Relaxed structures: R-3m RbSmSe2(10-14) on F-43m AlSb(110)

2 cells of RbSmSe2(10-14) on 3 of AlSb(110), with [1-210] along [1-10]; the film is strained by +1.6% and −0.9% in the plane and +0.2% along its normal. The learned potential PET-MAD placed the film on the substrate, for up to three pairs of terminations. DFT then relaxed up to 6 Å on each side of the interface, with the rest of the substrate held and the rest of the film rigid, and the same atoms of each slab alone.

The interface (33 Al, 12 Rb, 33 Sb, 24 Se and 12 Sm atoms), relaxed in r2SCAN+rVV10:
114
Lattice="4.3594 0 0 0 18.4956 0 0 0 53.76" pbc="T T F"
Sb 2.175 1.735 6.563
Sb 2.175 7.9 6.563
Sb 2.175 14.065 6.563
Al 4.353 0.486 7.373
Al 4.353 6.652 7.373
Al 4.353 12.817 7.373
Al 2.182 3.056 8.891
Al 2.182 9.221 8.891
Al 2.182 15.386 8.891
Sb 0.002 4.606 9.03
Sb 0.002 10.772 9.03
Sb 0.002 16.937 9.03
Sb 2.181 1.571 11.144
Sb 2.181 7.736 11.144
Sb 2.181 13.901 11.144
Al 4.359 0.02 11.189
Al 4.359 6.186 11.189
Al 4.359 12.351 11.189
Al 2.18 3.083 13.346
Sb 0 4.624 13.346
Al 2.18 9.248 13.346
Sb 0 10.789 13.346
Al 2.18 15.413 13.346
Sb 0 16.954 13.346
Al 0 0 15.526
Sb 2.18 1.541 15.526
Al 0 6.165 15.526
Sb 2.18 7.707 15.526
Al 0 12.33 15.526
Sb 2.18 13.872 15.526
Al 2.18 3.083 17.706
Sb 0 4.624 17.706
Al 2.18 9.248 17.706
Sb 0 10.789 17.706
Al 2.18 15.413 17.706
Sb 0 16.954 17.706
Al 0 0 19.886
Sb 2.18 1.541 19.886
Al 0 6.165 19.886
Sb 2.18 7.707 19.886
Al 0 12.33 19.886
Sb 2.18 13.872 19.886
Al 2.18 3.083 22.065
Sb 0 4.624 22.065
Al 2.18 9.248 22.065
Sb 0 10.789 22.065
Al 2.18 15.413 22.065
Sb 0 16.954 22.065
Al 4.358 6.262 24.109
Sb 2.178 1.427 24.158
Sb 2.178 7.735 24.22
Al 4.359 12.345 24.269
Sb 2.179 13.931 24.308
Al 4.358 18.388 24.362
Al 2.177 3.134 26.141
Sb 4.356 4.609 26.148
Sb 4.355 10.67 26.379
Al 2.175 9.159 26.466
Al 2.182 15.436 26.565
Sb 0.003 17.041 26.759
Al 4.34 6.381 28.029
Sb 2.183 2.055 28.476
Al 0.002 12.184 28.538
Sb 2.181 13.72 28.578
Al 0.003 0.614 28.711
Sb 2.16 7.685 28.745
Se 0.005 10.825 30.575
Rb 2.185 16.588 30.722
Se 0.006 0.543 31.228
Sm 2.184 12.569 31.509
Sm 2.189 2.637 31.575
Rb 4.307 7.712 31.649
Se 0.01 4.496 31.675
Se 0.004 14.422 31.93
Se 2.186 12.018 34.377
Se 2.187 2.696 34.482
Sm 0.008 4.692 34.599
Rb 0.006 18.473 34.565
Se 2.186 6.73 34.721
Rb 0.009 9.456 34.726
Sm 0.006 14.066 34.701
Se 2.186 15.981 34.901
Se 0.007 4.785 37.589
Se 0.007 14.033 37.589
Rb 2.185 2.055 37.78
Sm 2.185 6.676 37.777
Rb 2.185 11.302 37.78
Sm 2.185 15.923 37.777
Se 0.004 8.569 37.972
Se 0.004 17.817 37.972
Se 2.187 6.739 40.742
Se 2.187 15.987 40.742
Rb 0.005 4.008 40.933
Sm 0.005 8.629 40.93
Rb 0.005 13.256 40.933
Sm 0.005 17.877 40.93
Se 2.184 1.275 41.125
Se 2.184 10.523 41.125
Se 0.005 8.574 43.829
Se 0.005 17.822 43.829
Sm 2.184 1.22 44.029
Rb 2.185 5.93 44.048
Sm 2.184 10.467 44.029
Rb 2.185 15.178 44.048
Se 0.001 3.202 44.127
Se 0.001 12.45 44.127
Se 2.184 1.302 46.893
Sm 0.001 3.285 46.868
Se 2.184 10.549 46.893
Sm 0.001 12.533 46.868
Se 2.181 5.052 47.337
Rb 0.007 7.834 47.332
Se 2.181 14.3 47.337
Rb 0.007 17.081 47.332

The strained slab of R-3m RbSmSe2(10-14) alone (12 Rb, 24 Se and 12 Sm atoms), relaxed in r2SCAN+rVV10:
48
Lattice="4.3594 0 0 0 18.4956 0 0 0 30.24" pbc="T T F"
Se 0.002 0.819 7.092
Rb 2.184 7.35 7.071
Se 0.002 10.066 7.093
Rb 2.183 16.598 7.078
Sm 2.182 2.649 7.529
Se 0.002 4.673 7.487
Sm 2.182 11.896 7.53
Se 0.002 13.92 7.488
Se 2.182 2.734 10.324
Se 2.182 11.982 10.324
Rb 0.002 0.054 10.418
Sm 0.002 4.763 10.405
Rb 0.002 9.302 10.42
Sm 0.002 14.01 10.406
Se 2.182 6.699 10.589
Se 2.182 15.947 10.589
Se 0.003 4.723 13.365
Se 0.003 13.971 13.365
Rb 2.181 1.992 13.557
Sm 2.181 6.613 13.554
Rb 2.181 11.24 13.557
Sm 2.181 15.861 13.554
Se 0 8.507 13.748
Se 0 17.754 13.748
Se 2.183 6.676 16.518
Se 2.183 15.924 16.518
Rb 0.001 3.946 16.71
Sm 0.001 8.567 16.707
Rb 0.001 13.193 16.71
Sm 0.001 17.814 16.707
Se 2.18 1.212 16.901
Se 2.18 10.46 16.901
Se 0.002 8.511 19.605
Se 0.002 17.759 19.605
Sm 2.18 1.157 19.806
Rb 2.181 5.867 19.824
Sm 2.18 10.405 19.806
Rb 2.181 15.115 19.824
Se 4.357 3.14 19.903
Se 4.357 12.387 19.903
Sm 4.357 3.223 22.645
Sm 4.357 12.47 22.645
Se 2.18 1.239 22.67
Se 2.18 10.487 22.67
Se 2.177 4.989 23.114
Rb 0.004 7.771 23.109
Se 2.177 14.237 23.114
Rb 0.004 17.019 23.109
